Relaxed structures from a DFT study of interstitial H near the interface of amorphous HfO2 on amorphous Al2O3

They can include metastable forms and reference structures, such as a clean host or a free molecule. Learned potentials proposed many of the starting structures, and made any amorphous part.

A periodic cell (Al52HHf40O158, charge +1), relaxed in r2SCAN:
251
Lattice="11 0 0 0 11 0 0 0 23.3476" pbc="T T T"
Al 3.313 7.16 0.008
O 0.76 4.515 0.152
Hf 0.059 6.553 0.231
Hf 1.196 9.497 0.333
Hf 4.697 2.313 0.427
O 2.424 0.164 0.538
O 9.679 3.077 0.512
O 3.758 5.456 0.528
O 7.118 7.253 0.638
Hf 8.18 1.837 0.807
Hf 4.523 9.993 0.952
O 10.078 8.241 1.149
Hf 8.081 8.938 1.085
O 1.748 7.605 1.175
O 4.428 7.833 1.317
O 8.603 10.974 1.487
O 7.504 4.974 1.59
O 0.994 1.932 1.677
Hf 5.383 5.836 1.82
O 6.322 9.826 1.789
O 5.086 3.777 1.943
O 4.388 1.195 2.01
O 10.214 5.657 2.032
Hf 0.078 3.768 2.144
O 0.92 9.85 2.37
O 7.082 1.753 2.644
Hf 2.339 0.709 2.748
O 3.475 9.948 2.656
Hf 2.927 8.003 3.049
O 1.657 4.372 3.057
Hf 10.705 8.284 3.137
O 8.455 9.011 3.164
Hf 8.441 5.252 3.339
O 3.923 6.281 3.314
Hf 7.393 10.863 3.363
O 9.537 3.471 3.53
O 6.599 6.454 3.486
Hf 5.316 2.655 3.633
O 1.234 7.142 3.713
O 3.564 1.726 4.206
O 9.439 6.954 4.187
O 7.058 3.944 4.332
O 1.263 0.892 4.444
O 8.953 0.529 4.508
O 4.473 4.209 4.596
Hf 2.591 5.193 4.585
Hf 7.487 7.904 4.719
O 6.352 9.705 4.721
O 3.249 8.526 4.947
H 4.247 0.549 5.015
Hf 8.384 2.484 5.043
O 10.794 9.14 4.958
O 6.425 1.543 5.183
Hf 10.781 0.097 5.467
O 1.893 3.52 5.58
Hf 5.715 5.495 5.621
O 7.752 5.998 5.713
O 5.802 7.524 5.897
O 4.187 0.212 5.954
O 10.045 5.094 6.118
O 1.316 6.055 6.063
Hf 10.521 7.198 6.097
Hf 4.685 9.136 6.066
Hf 2.578 1.701 6.198
O 10.276 2.073 6.169
O 8.589 8.588 6.219
O 3.809 5.872 6.455
O 1.414 0.041 6.84
O 8.092 3.163 6.895
O 4.329 2.802 6.996
Hf 0.612 4.168 7.013
Hf 5.687 1.25 7.225
O 0.925 8.216 7.321
O 9.903 10.613 7.397
O 7.734 0.823 7.548
O 6.266 4.983 7.509
Hf 8.415 5.099 7.48
Hf 7.933 9.831 7.572
O 5.871 10.138 7.637
Hf 2.543 6.935 7.673
O 1.551 2.46 7.855
O 9.588 6.919 7.859
O 3.715 8.67 7.858
Hf 9.443 1.798 8.082
O 10.051 3.817 8.408
O 1.48 5.34 8.421
Hf 0.637 9.934 8.374
O 3.815 0.76 8.517
Hf 4.862 4.041 8.637
O 5.988 2.358 8.93
O 4.103 5.901 9.293
O 10.987 0.82 9.37
O 8.38 9.233 9.359
Hf 4.265 9.945 9.424
O 8.36 5.481 9.533
Hf 2.184 1.655 9.619
O 3.165 3.507 9.683
O 2.123 10.357 9.739
O 2.223 7.312 9.941
Hf 9.423 7.324 9.868
O 10.984 8.686 9.92
O 8.851 2.184 9.986
O 5.774 8.467 9.998
Hf 2.163 5.232 10.315
O 5.859 10.961 10.357
O 0.771 3.773 10.546
Hf 9.565 4.052 10.522
O 5.601 3.982 10.782
Hf 5.62 1.894 10.895
Hf 4.519 7.147 10.861
O 10.527 6.041 11.002
Hf 7.232 9.603 11.057
O 3.724 1.447 11.188
O 3.63 8.974 11.228
Hf 10.168 0.844 11.302
Hf 1.512 8.892 11.368
O 8.363 7.872 11.487
O 1.285 1.443 11.574
O 8.217 0.281 11.76
O 8.228 4.424 12.037
O 3.211 5.946 12.006
O 6.127 6.498 12.01
O 10.158 2.697 12.114
Al 6.497 4.755 12.055
O 10.968 10.118 12.098
Al 0.868 3.168 12.222
Al 2.748 1.199 12.704
O 6.461 2.084 12.713
Al 10.741 6.266 12.768
O 1.109 7.447 12.821
Al 7.473 7.325 12.97
O 6.816 9.094 12.986
O 0.652 4.77 13.085
O 2.122 10.45 13.198
Al 8.11 1.325 13.34
O 2.255 2.901 13.338
O 9.061 6.323 13.547
O 4.254 0.634 13.617
Al 2.745 6.6 13.629
O 9.812 0.726 13.671
O 6.566 4.591 13.847
Al 0.331 10.667 13.871
Al 8.356 4.537 13.973
O 3.536 8.193 13.983
Al 5.615 1.538 14.207
Al 3.574 10.014 14.25
O 8.622 2.804 14.295
O 7.011 0.465 14.53
O 4.363 5.863 14.479
Al 1.523 4.085 14.668
O 6.746 7.301 14.73
Al 6.824 9.698 14.663
O 0.861 1.201 14.872
Al 10.215 2.113 14.91
Al 4.887 7.53 15.016
Al 5.374 4.606 15.129
O 1.939 5.837 15.066
O 10.821 9.627 15.204
O 10.831 3.806 15.33
O 5.167 9.494 15.29
O 5.214 2.796 15.395
O 8.221 9.168 15.61
O 8.415 5.194 15.788
O 3.071 10.819 15.761
Al 8.202 7.291 15.884
Al 2.186 1.346 16.031
O 2.403 3.198 15.977
O 9.977 7.066 16.196
O 9.646 1.203 16.318
Al 10.245 5.177 16.427
Al 9.316 10.404 16.35
Al 0.053 8.442 16.495
O 4.298 7.339 16.68
Al 2.279 6.256 16.806
O 5.847 4.887 16.876
Al 4.339 10.306 16.993
O 1.622 7.918 17.144
Al 5.509 2.396 17.167
O 5.307 0.721 17.335
Al 7.633 4.659 17.327
O 0.728 5.495 17.345
O 7.25 2.847 17.361
O 7.354 7.167 17.479
Al 8.516 1.649 17.563
O 10.344 9.682 17.628
O 8.014 10.971 17.607
O 2.489 1.553 17.739
Al 2.536 3.392 17.773
Al 5.609 7.622 17.809
O 9.588 4.378 17.932
O 3.195 5.175 17.898
O 5.516 9.338 18.021
O 2.956 10.074 18.191
O 4.412 3.166 18.42
Al 4.907 4.983 18.453
Al 2.118 8.658 18.676
Al 6.857 10.262 18.69
O 1.171 3.54 18.947
Al 0.162 5.042 19.021
O 9.134 2.053 19.136
O 7.617 5.128 19.069
Al 2.69 0.51 19.242
O 5.325 6.587 19.177
Al 10.695 10.375 19.226
Al 8.002 6.979 19.268
O 0.859 0.633 19.546
O 9.721 6.896 19.506
O 7.63 8.867 19.507
Al 8.822 3.844 19.584
O 0.686 8.992 19.673
O 3.067 7.922 19.936
O 1.117 6.258 19.955
O 6.707 0.437 20.095
Al 1.004 2.303 20.195
O 2.757 1.991 20.289
O 5.366 4.442 20.276
Al 3.984 3.215 20.383
Al 0.006 7.562 20.448
O 9.454 10.779 20.39
Al 8.272 1.282 20.534
O 10.27 4.238 20.543
O 3.793 10.648 20.531
Al 2.691 6.314 20.767
O 7.853 3.05 20.875
Al 5.726 6.099 20.986
O 7.27 6.985 21.014
O 2.989 4.539 21.116
Al 3.986 8.896 21.135
Al 7.248 8.727 21.217
Al 5.289 0.323 21.257
O 5.076 2.256 21.425
Al 6.394 3.502 21.647
O 5.665 9.385 21.573
O 4.327 6.977 21.718
O 0.483 2.416 21.907
Al 9.553 10.626 22.133
O 0.078 8.097 22.165
O 8.485 1.009 22.316
Al 10.381 3.872 22.345
O 6.385 5.108 22.431
O 1.941 6.355 22.421
O 8.399 9.306 22.44
O 9.451 5.546 22.726
O 3.112 8.972 22.774
Al 2.511 4.572 22.891
O 0.084 10.961 22.896
O 5.174 0.417 23.04
O 2.826 2.808 23.226
Al 1.354 1.556 23.278
O 6.638 2.733 23.308
Al 7.786 5.734 23.327

A periodic cell (Al52HHf40O158, charge -1), relaxed in r2SCAN:
251
Lattice="11 0 0 0 11 0 0 0 23.3476" pbc="T T T"
Al 3.326 7.168 0.032
O 0.781 4.518 0.128
Hf 0.072 6.562 0.198
Hf 1.198 9.484 0.387
Hf 4.747 2.307 0.495
O 9.704 3.086 0.508
O 3.776 5.446 0.534
O 2.42 0.15 0.593
O 7.206 7.294 0.562
Hf 8.205 1.832 0.789
Hf 4.548 10.009 1.004
O 10.142 8.293 1.109
Hf 8.113 8.967 1.082
O 1.762 7.559 1.151
O 4.427 7.862 1.332
O 8.678 10.982 1.432
O 7.498 4.977 1.566
O 1.019 1.949 1.696
O 6.37 9.861 1.767
O 4.434 1.137 2.022
O 5.085 3.743 2.019
O 10.245 5.732 2.019
Hf 5.279 5.774 1.951
Hf 0.119 3.794 2.115
O 0.994 9.691 2.43
O 7.059 1.744 2.506
O 3.512 9.988 2.716
Hf 2.432 0.778 2.798
O 1.69 4.389 3.024
Hf 2.836 8.094 3.086
Hf 10.648 8.164 3.13
O 8.462 8.965 3.152
Hf 8.418 5.226 3.304
O 3.836 6.369 3.31
Hf 7.436 10.907 3.377
O 9.618 3.49 3.489
O 6.59 6.415 3.504
O 1.209 7.074 3.728
Hf 5.403 2.639 3.804
O 3.516 1.904 4.166
O 9.38 6.892 4.225
O 9.17 0.533 4.32
O 7.179 3.884 4.284
O 1.321 0.829 4.467
O 4.497 4.367 4.526
Hf 2.55 5.232 4.585
O 6.31 9.677 4.633
Hf 7.412 7.901 4.729
O 6.776 1.246 4.921
O 10.781 9.061 4.947
Hf 8.533 2.451 4.99
O 3.154 8.597 4.982
Hf 10.815 0.015 5.449
O 1.866 3.552 5.578
Hf 5.634 5.553 5.729
H 5.608 2.811 5.763
O 7.662 6.037 5.822
O 5.691 7.59 5.87
Hf 4.639 9.338 5.993
O 4.232 0.372 6.067
Hf 2.604 1.68 6.139
O 9.998 5.057 6.132
O 1.264 6.069 6.086
Hf 10.46 7.171 6.114
O 10.293 2.027 6.165
O 8.537 8.612 6.204
O 3.743 5.903 6.482
O 8.068 3.117 6.845
O 1.438 0.014 6.858
Hf 0.605 4.157 7.03
Hf 5.684 1.424 7.071
O 4.087 2.872 7.216
O 0.849 8.21 7.346
O 9.892 10.601 7.367
Hf 8.358 5.055 7.491
O 7.714 0.821 7.575
O 6.205 4.957 7.587
Hf 7.877 9.837 7.581
O 5.86 10.121 7.638
Hf 2.501 6.983 7.679
O 3.658 8.721 7.826
O 1.49 2.437 7.867
O 9.523 6.9 7.869
Hf 9.427 1.772 8.068
O 10.007 3.794 8.405
O 1.447 5.357 8.435
Hf 0.616 9.945 8.374
O 3.802 0.787 8.68
Hf 4.776 4.048 8.713
O 5.955 2.375 8.922
O 4.034 5.936 9.312
O 10.934 0.785 9.378
O 8.362 9.233 9.367
Hf 4.255 9.944 9.387
Hf 2.196 1.672 9.608
O 8.337 5.461 9.553
O 3.074 3.554 9.809
O 2.086 10.335 9.77
Hf 9.401 7.329 9.862
O 10.939 8.698 9.935
O 8.827 2.172 9.993
O 2.159 7.35 9.954
O 5.772 8.441 10.007
Hf 2.058 5.279 10.345
O 5.843 10.933 10.398
Hf 9.528 4.032 10.513
O 0.673 3.8 10.562
O 5.564 3.979 10.818
Hf 5.61 1.873 10.865
Hf 4.498 7.148 10.872
O 10.528 6.063 11.002
Hf 7.216 9.589 11.054
O 3.727 1.489 11.249
O 3.625 8.97 11.234
Hf 10.153 0.831 11.291
Hf 1.5 8.906 11.345
O 8.342 7.851 11.494
O 1.265 1.456 11.57
O 8.214 0.262 11.772
O 3.173 5.97 12.021
O 6.103 6.49 12.032
O 10.12 2.669 12.142
O 8.214 4.428 12.058
Al 6.478 4.748 12.065
O 10.949 10.119 12.113
Al 0.825 3.166 12.218
Al 2.728 1.217 12.711
O 6.459 2.077 12.702
Al 10.717 6.281 12.767
O 1.085 7.457 12.847
Al 7.45 7.321 12.973
O 6.802 9.085 12.997
O 0.616 4.776 13.087
O 2.109 10.462 13.198
Al 8.101 1.324 13.332
O 2.211 2.912 13.346
O 9.043 6.333 13.564
Al 2.702 6.624 13.63
O 4.223 0.652 13.659
O 9.784 0.704 13.711
O 6.555 4.593 13.859
Al 0.318 10.664 13.867
Al 8.344 4.532 13.97
O 3.513 8.201 14.003
Al 5.607 1.55 14.194
Al 3.551 10.021 14.25
O 8.604 2.8 14.312
O 6.997 0.471 14.532
O 4.342 5.871 14.493
Al 1.507 4.081 14.661
O 6.729 7.291 14.741
Al 6.816 9.707 14.661
O 0.851 1.195 14.873
Al 10.201 2.104 14.908
Al 4.873 7.535 15.019
Al 5.361 4.618 15.13
O 1.92 5.832 15.067
O 10.821 9.62 15.207
O 10.82 3.798 15.331
O 5.16 9.497 15.292
O 5.204 2.812 15.383
O 8.219 9.164 15.596
O 8.41 5.193 15.788
O 3.037 10.786 15.773
Al 8.2 7.284 15.869
Al 2.179 1.333 16.028
O 2.389 3.19 15.976
O 9.975 7.062 16.197
O 9.653 1.2 16.327
Al 9.319 10.401 16.333
Al 10.237 5.168 16.424
Al 0.05 8.438 16.498
O 4.302 7.357 16.688
Al 2.26 6.243 16.803
O 5.846 4.891 16.874
Al 4.343 10.292 16.979
Al 5.497 2.397 17.146
O 1.622 7.91 17.142
O 5.278 0.729 17.282
Al 7.629 4.647 17.322
O 0.716 5.489 17.345
O 7.241 2.838 17.353
O 7.363 7.171 17.474
Al 8.506 1.64 17.554
O 10.337 9.681 17.622
O 8.003 10.963 17.586
O 2.481 1.54 17.735
Al 2.536 3.377 17.77
Al 5.621 7.626 17.808
O 9.583 4.354 17.918
O 3.191 5.17 17.881
O 5.54 9.344 18.021
O 2.972 10.062 18.193
O 4.404 3.162 18.397
Al 4.9 4.982 18.447
Al 2.137 8.646 18.673
Al 6.894 10.234 18.703
O 1.172 3.534 18.943
Al 0.16 5.039 19.024
O 9.145 2.038 19.116
O 7.626 5.123 19.056
Al 2.702 0.501 19.242
O 5.323 6.586 19.166
Al 10.707 10.37 19.22
Al 8.026 6.968 19.255
O 0.872 0.624 19.549
O 9.754 6.844 19.467
O 7.685 8.856 19.504
Al 8.827 3.829 19.569
O 0.69 8.976 19.644
O 1.144 6.243 19.944
O 3.076 7.921 19.942
O 6.721 0.423 20.078
Al 1.016 2.298 20.2
O 5.36 4.442 20.245
O 2.767 1.99 20.273
Al 3.996 3.205 20.379
Al 0.022 7.542 20.423
O 9.474 10.779 20.379
Al 8.281 1.273 20.516
O 10.277 4.213 20.533
O 3.795 10.647 20.53
O 7.842 3.036 20.831
Al 2.715 6.31 20.776
Al 5.741 6.093 20.973
O 7.286 6.979 20.977
O 3.003 4.526 21.116
Al 7.273 8.716 21.221
Al 3.99 8.896 21.152
Al 5.296 0.321 21.255
O 5.1 2.238 21.383
O 5.683 9.381 21.526
Al 6.4 3.486 21.631
O 4.346 6.97 21.716
O 0.516 2.412 21.917
O 0.069 8.068 22.122
Al 9.576 10.637 22.131
O 8.513 1.026 22.282
Al 10.395 3.868 22.345
O 6.417 5.098 22.378
O 1.97 6.348 22.412
O 8.423 9.324 22.414
O 9.458 5.525 22.712
O 3.11 8.973 22.776
Al 2.538 4.559 22.893
O 0.114 10.949 22.892
O 5.165 0.41 23.031
O 2.872 2.797 23.247
Al 1.381 1.544 23.306
O 6.651 2.732 23.275
Al 7.782 5.738 23.318

A periodic cell (Al52HHf40O158, charge -1), relaxed in r2SCAN:
251
Lattice="11 0 0 0 11 0 0 0 23.3476" pbc="T T T"
Al 7.782 5.773 0.024
Al 3.336 7.206 0.048
O 0.762 4.547 0.179
Hf 0.054 6.582 0.318
Hf 1.235 9.554 0.306
Hf 4.718 2.296 0.425
O 2.465 0.208 0.542
O 9.654 3.088 0.515
O 3.789 5.497 0.558
O 7.085 7.294 0.641
Hf 8.188 1.802 0.816
Hf 4.542 10.044 1.038
O 8.931 10.908 0.986
Hf 8.051 9.003 1.087
O 1.772 7.663 1.188
O 9.98 8.168 1.214
O 4.45 7.88 1.371
O 7.451 5.041 1.64
O 1.002 1.966 1.667
O 6.405 10.024 1.752
Hf 5.379 5.873 1.88
O 4.435 1.141 2.007
O 5.073 3.761 1.963
O 10.16 5.611 2.038
Hf 0.073 3.784 2.161
O 0.819 9.96 2.293
O 7.112 1.641 2.608
Hf 2.36 0.766 2.747
O 3.379 9.945 2.691
O 1.638 4.448 3.067
Hf 2.866 8.003 3.111
Hf 10.61 8.51 3.158
O 8.395 9.178 3.209
O 3.881 6.282 3.33
Hf 8.44 5.298 3.384
O 9.557 3.5 3.538
Hf 5.331 2.643 3.633
O 6.569 6.503 3.574
O 1.075 7.309 3.681
Hf 7.195 10.85 3.671
O 3.517 1.847 4.132
O 9.376 7.04 4.142
O 7.074 3.897 4.299
O 5.844 9.493 4.33
O 9.046 0.656 4.38
O 1.293 0.867 4.443
O 4.549 4.224 4.624
Hf 2.65 5.109 4.63
Hf 7.489 7.992 4.809
Hf 8.443 2.514 5.01
O 10.684 9.221 5.024
O 6.488 1.407 5.113
O 3.115 8.38 5.057
Hf 10.759 0.164 5.464
H 7.649 10.045 5.494
O 1.918 3.477 5.569
Hf 5.737 5.588 5.631
O 7.781 5.956 5.676
O 10.052 5.008 6.023
O 1.336 6.013 6.009
O 5.872 7.62 6.046
Hf 4.592 9.235 5.975
O 4.176 0.223 6.07
Hf 2.654 1.607 6.098
Hf 10.519 7.143 6.051
O 10.31 2.108 6.203
O 8.671 8.276 6.429
O 3.838 5.865 6.463
O 1.422 0.017 6.822
O 8.086 3.12 6.893
O 4.358 2.778 6.982
Hf 0.622 4.097 6.988
Hf 5.65 1.183 7.221
O 0.896 8.201 7.27
O 9.882 10.622 7.365
O 6.294 4.989 7.496
Hf 8.445 5.054 7.456
Hf 7.927 9.785 7.489
O 7.699 0.792 7.613
Hf 2.528 6.952 7.613
O 5.871 10.069 7.636
O 1.614 2.407 7.832
O 9.805 6.682 7.904
O 3.669 8.667 7.868
Hf 9.397 1.77 8.089
Hf 0.634 9.925 8.322
O 10.058 3.788 8.403
O 1.557 5.278 8.355
O 3.885 0.759 8.649
Hf 4.884 4.024 8.594
O 5.993 2.356 8.923
O 4.139 5.882 9.31
O 8.368 9.154 9.312
O 10.971 0.79 9.356
Hf 4.279 9.889 9.407
O 8.333 5.451 9.521
Hf 2.224 1.632 9.595
O 3.199 3.483 9.675
O 2.111 10.328 9.723
Hf 9.424 7.297 9.822
O 2.168 7.275 9.889
O 10.967 8.681 9.889
O 8.854 2.181 9.997
O 5.789 8.439 10.02
Hf 2.194 5.218 10.257
O 5.869 10.931 10.391
O 0.774 3.804 10.548
Hf 9.568 4.053 10.508
O 5.616 3.971 10.79
Hf 5.604 1.877 10.866
Hf 4.554 7.106 10.869
O 10.496 6.039 11.008
Hf 7.271 9.582 11.023
O 3.723 1.466 11.236
O 3.611 8.915 11.204
Hf 10.199 0.836 11.285
Hf 1.499 8.857 11.305
O 8.377 7.844 11.481
O 1.289 1.453 11.566
O 8.257 0.256 11.751
O 3.194 5.949 11.996
O 6.142 6.476 12.027
O 10.166 2.692 12.107
O 8.249 4.428 12.051
Al 6.516 4.73 12.054
O 10.986 10.104 12.097
Al 0.869 3.182 12.213
Al 2.74 1.208 12.72
O 6.477 2.068 12.688
Al 10.73 6.267 12.76
O 1.101 7.444 12.816
Al 7.486 7.325 12.96
O 6.838 9.089 12.973
O 0.627 4.771 13.107
O 2.125 10.471 13.222
Al 8.126 1.315 13.315
O 2.24 2.912 13.35
O 4.251 0.646 13.646
O 9.062 6.334 13.567
Al 2.721 6.613 13.614
O 9.825 0.718 13.678
O 6.574 4.577 13.852
Al 0.338 10.657 13.875
Al 8.365 4.534 13.972
O 3.524 8.198 13.986
Al 5.632 1.543 14.189
O 8.631 2.798 14.288
Al 3.572 10.023 14.259
O 7.022 0.464 14.517
O 4.362 5.864 14.467
Al 6.83 9.697 14.647
Al 1.515 4.093 14.674
O 6.743 7.304 14.726
O 0.865 1.204 14.883
Al 10.221 2.11 14.907
Al 4.881 7.532 15.003
Al 5.37 4.607 15.121
O 1.938 5.848 15.074
O 10.827 9.639 15.241
O 5.17 9.494 15.279
O 5.222 2.796 15.389
O 10.83 3.807 15.352
O 8.226 9.175 15.608
O 8.419 5.197 15.787
O 3.062 10.814 15.779
Al 8.202 7.298 15.871
Al 2.184 1.351 16.042
O 2.401 3.206 15.987
O 9.97 7.08 16.222
O 9.653 1.21 16.318
Al 10.248 5.184 16.44
Al 9.319 10.413 16.366
Al 0.04 8.461 16.546
O 4.282 7.343 16.667
Al 2.28 6.276 16.814
O 5.837 4.893 16.869
Al 4.322 10.31 17.007
Al 5.505 2.4 17.164
O 1.613 7.932 17.18
O 5.295 0.725 17.33
Al 7.622 4.67 17.317
O 7.249 2.856 17.358
O 0.725 5.519 17.363
O 7.343 7.174 17.461
Al 8.522 1.664 17.556
O 7.997 10.992 17.582
O 10.33 9.708 17.678
O 2.474 1.563 17.751
Al 2.527 3.403 17.786
Al 5.597 7.622 17.797
O 9.587 4.385 17.933
O 3.189 5.18 17.897
O 5.505 9.338 18.014
O 2.94 10.085 18.21
O 4.411 3.171 18.415
Al 4.9 4.986 18.458
Al 2.094 8.679 18.717
Al 6.848 10.274 18.667
O 1.159 3.567 18.961
Al 0.151 5.079 19.049
O 7.615 5.151 19.046
O 9.164 2.049 19.119
O 5.301 6.596 19.163
Al 8.018 6.995 19.243
Al 2.671 0.526 19.261
Al 10.653 10.392 19.322
O 9.741 6.894 19.511
O 7.673 8.893 19.453
O 0.845 0.651 19.567
Al 8.815 3.852 19.569
O 0.666 9.003 19.719
O 6.691 0.459 20.046
O 1.117 6.274 20.002
O 3.057 7.944 19.963
Al 0.989 2.325 20.208
O 2.748 2.021 20.291
O 5.349 4.463 20.275
Al 3.977 3.238 20.413
Al 8.273 1.278 20.505
Al 10.995 7.572 20.509
O 3.773 10.675 20.538
O 9.449 10.805 20.517
O 10.241 4.261 20.554
O 7.797 3.056 20.784
Al 2.696 6.34 20.812
Al 5.737 6.118 20.979
O 7.265 7.015 20.954
O 2.99 4.562 21.148
Al 3.998 8.918 21.145
Al 5.296 0.325 21.239
Al 7.276 8.754 21.166
O 5.077 2.273 21.439
O 5.686 9.411 21.473
Al 6.408 3.512 21.658
O 4.346 6.999 21.729
O 0.497 2.485 21.919
O 0.09 8.104 22.225
O 8.378 1.116 22.263
Al 10.375 3.915 22.37
O 6.436 5.131 22.401
O 8.375 9.278 22.416
Al 9.458 10.725 22.381
O 1.967 6.383 22.465
O 0.176 0.016 22.802
O 9.45 5.58 22.755
O 3.16 9.006 22.792
Al 2.524 4.606 22.932
O 5.155 0.4 23.018
O 2.851 2.842 23.248
Al 1.356 1.572 23.268
O 6.643 2.765 23.327
